Relaxed structures: V3WAl2C2

One point defect at a time was put into V3WAl2C2: V-on-Al antisite (next to 6 Al, 3 V and 3 W); W-on-Al antisite (next to 6 Al and 6 V); W vacancy. The perfect cell has 32 atoms. Its lattice was held, and the atoms relaxed.

A neutral V-on-Al antisite (next to 6 Al, 3 V and 3 W) in V3WAl2C2 (P3m1), 32-atom cell, relaxed in r2SCAN:
{"group": "P3m1", "cell": {"a": 5.841, "c": 13.206}, "sites": [["Al", "1a", 0, 0, 0.8371], ["Al", "3d", 0.338, 0.169, 0.3454], ["Al", "3d", 0.5001, 0.0001, 0.8373], ["C", "1c", "2/3", "1/3", 0.0803], ["C", "1c", "2/3", "1/3", 0.5919], ["C", "3d", 0.1664, 0.3327, 0.5912], ["C", "3d", 0.1665, 0.3329, 0.0813], ["V", "1a", 0, 0, 0.508], ["V", "1b", "1/3", "2/3", 0.3452], ["V", "1b", "1/3", "2/3", 0.6748], ["V", "1b", "1/3", "2/3", 0.9995], ["V", "3d", 0.0014, 0.5007, 0.507], ["V", "3d", 0.333, 0.1665, 0.9993], ["V", "3d", 0.3331, 0.1665, 0.6753], ["W", "1a", 0, 0, 0.1771], ["W", "3d", 0.5001, 0.0002, 0.177]]}

A neutral V-on-Al antisite (next to 6 Al, 3 V and 3 W) in V3WAl2C2 (P3m1), 32-atom cell, relaxed in PBEsol:
{"group": "P3m1", "cell": {"a": 5.825, "c": 13.129}, "sites": [["Al", "1a", 0, 0, 0.8369], ["Al", "3d", 0.337, 0.1685, 0.346], ["Al", "3d", 0.5001, 0.0001, 0.8371], ["C", "1c", "2/3", "1/3", 0.0804], ["C", "1c", "2/3", "1/3", 0.5917], ["C", "3d", 0.1664, 0.3328, 0.5912], ["C", "3d", 0.1665, 0.3329, 0.0814], ["V", "1a", 0, 0, 0.5086], ["V", "1b", "1/3", "2/3", 0.3447], ["V", "1b", "1/3", "2/3", 0.6742], ["V", "1b", "1/3", "2/3", 0.9998], ["V", "3d", 0.0017, 0.5009, 0.5078], ["V", "3d", 0.333, 0.1665, 0.9994], ["V", "3d", 0.3331, 0.1665, 0.6747], ["W", "1a", 0, 0, 0.1765], ["W", "3d", 0.5001, 0.0003, 0.1766]]}

A neutral W-on-Al antisite (next to 6 Al and 6 V) in V3WAl2C2 (P3m1), 32-atom cell, relaxed in r2SCAN:
{"group": "P3m1", "cell": {"a": 5.841, "c": 13.206}, "sites": [["Al", "1b", "1/3", "2/3", 0.3454], ["Al", "3d", 0.3332, 0.1666, 0.3454], ["Al", "3d", 0.5026, 0.0052, 0.837], ["C", "1c", "2/3", "1/3", 0.0835], ["C", "1c", "2/3", "1/3", 0.5889], ["C", "3d", 0.1671, 0.3342, 0.5904], ["C", "3d", 0.1673, 0.3345, 0.082], ["V", "1a", 0, 0, 0.507], ["V", "1b", "1/3", "2/3", 0.0002], ["V", "1b", "1/3", "2/3", 0.6733], ["V", "3d", 0.0007, 0.5004, 0.5061], ["V", "3d", 0.3327, 0.1664, 0.6741], ["V", "3d", 0.3332, 0.1666, 0.9999], ["W", "1a", 0, 0, 0.1781], ["W", "1a", 0, 0, 0.8381], ["W", "3d", 0.0002, 0.5001, 0.1787]]}

A neutral W-on-Al antisite (next to 6 Al and 6 V) in V3WAl2C2 (P3m1), 32-atom cell, relaxed in PBEsol:
{"group": "P3m1", "cell": {"a": 5.825, "c": 13.129}, "sites": [["Al", "1b", "1/3", "2/3", 0.3459], ["Al", "3d", 0.3333, 0.1666, 0.3459], ["Al", "3d", 0.502, 0.004, 0.8368], ["C", "1c", "2/3", "1/3", 0.0829], ["C", "1c", "2/3", "1/3", 0.5894], ["C", "3d", 0.167, 0.334, 0.5905], ["C", "3d", 0.1672, 0.3343, 0.0818], ["V", "1a", 0, 0, 0.5076], ["V", "1b", "1/3", "2/3", 0.0005], ["V", "1b", "1/3", "2/3", 0.6729], ["V", "3d", 0.0006, 0.5003, 0.5069], ["V", "3d", 0.3322, 0.1661, 0.6737], ["V", "3d", 0.3328, 0.1664, 0.9999], ["W", "1a", 0, 0, 0.1774], ["W", "1a", 0, 0, 0.8382], ["W", "3d", 0.0001, 0.5, 0.1779]]}

A neutral W vacancy in V3WAl2C2 (P3m1), 32-atom cell, relaxed in r2SCAN:
{"group": "P3m1", "cell": {"a": 5.841, "c": 13.206}, "sites": [["Al", "1a", 0, 0, 0.8381], ["Al", "1b", "1/3", "2/3", 0.3416], ["Al", "3d", 0.3255, 0.1628, 0.3419], ["Al", "3d", 0.5008, 0.0016, 0.8383], ["C", "1c", "2/3", "1/3", 0.0836], ["C", "1c", "2/3", "1/3", 0.5906], ["C", "3d", 0.1635, 0.327, 0.0866], ["C", "3d", 0.1666, 0.3331, 0.5902], ["V", "1a", 0, 0, 0.5042], ["V", "1b", "1/3", "2/3", 0.6756], ["V", "1b", "1/3", "2/3", 0.9965], ["V", "3d", 0.0001, 0.5, 0.5069], ["V", "3d", 0.328, 0.164, 0.0027], ["V", "3d", 0.3326, 0.1663, 0.6747], ["W", "3d", 0.0082, 0.5041, 0.1747]]}

A neutral W vacancy in V3WAl2C2 (P3m1), 32-atom cell, relaxed in PBEsol:
{"group": "P3m1", "cell": {"a": 5.825, "c": 13.129}, "sites": [["Al", "1a", 0, 0, 0.8377], ["Al", "1b", "1/3", "2/3", 0.3421], ["Al", "3d", 0.3252, 0.1626, 0.3418], ["Al", "3d", 0.5005, 0.0009, 0.8383], ["C", "1c", "2/3", "1/3", 0.0832], ["C", "1c", "2/3", "1/3", 0.5907], ["C", "3d", 0.1618, 0.3235, 0.0873], ["C", "3d", 0.1665, 0.333, 0.5902], ["V", "1a", 0, 0, 0.5053], ["V", "1b", "1/3", "2/3", 0.6747], ["V", "1b", "1/3", "2/3", 0.9973], ["V", "3d", 0.3281, 0.1641, 0.0026], ["V", "3d", 0.3326, 0.1663, 0.674], ["V", "3d", 0.5, 0.0001, 0.5075], ["W", "3d", 0.0075, 0.5038, 0.1742]]}
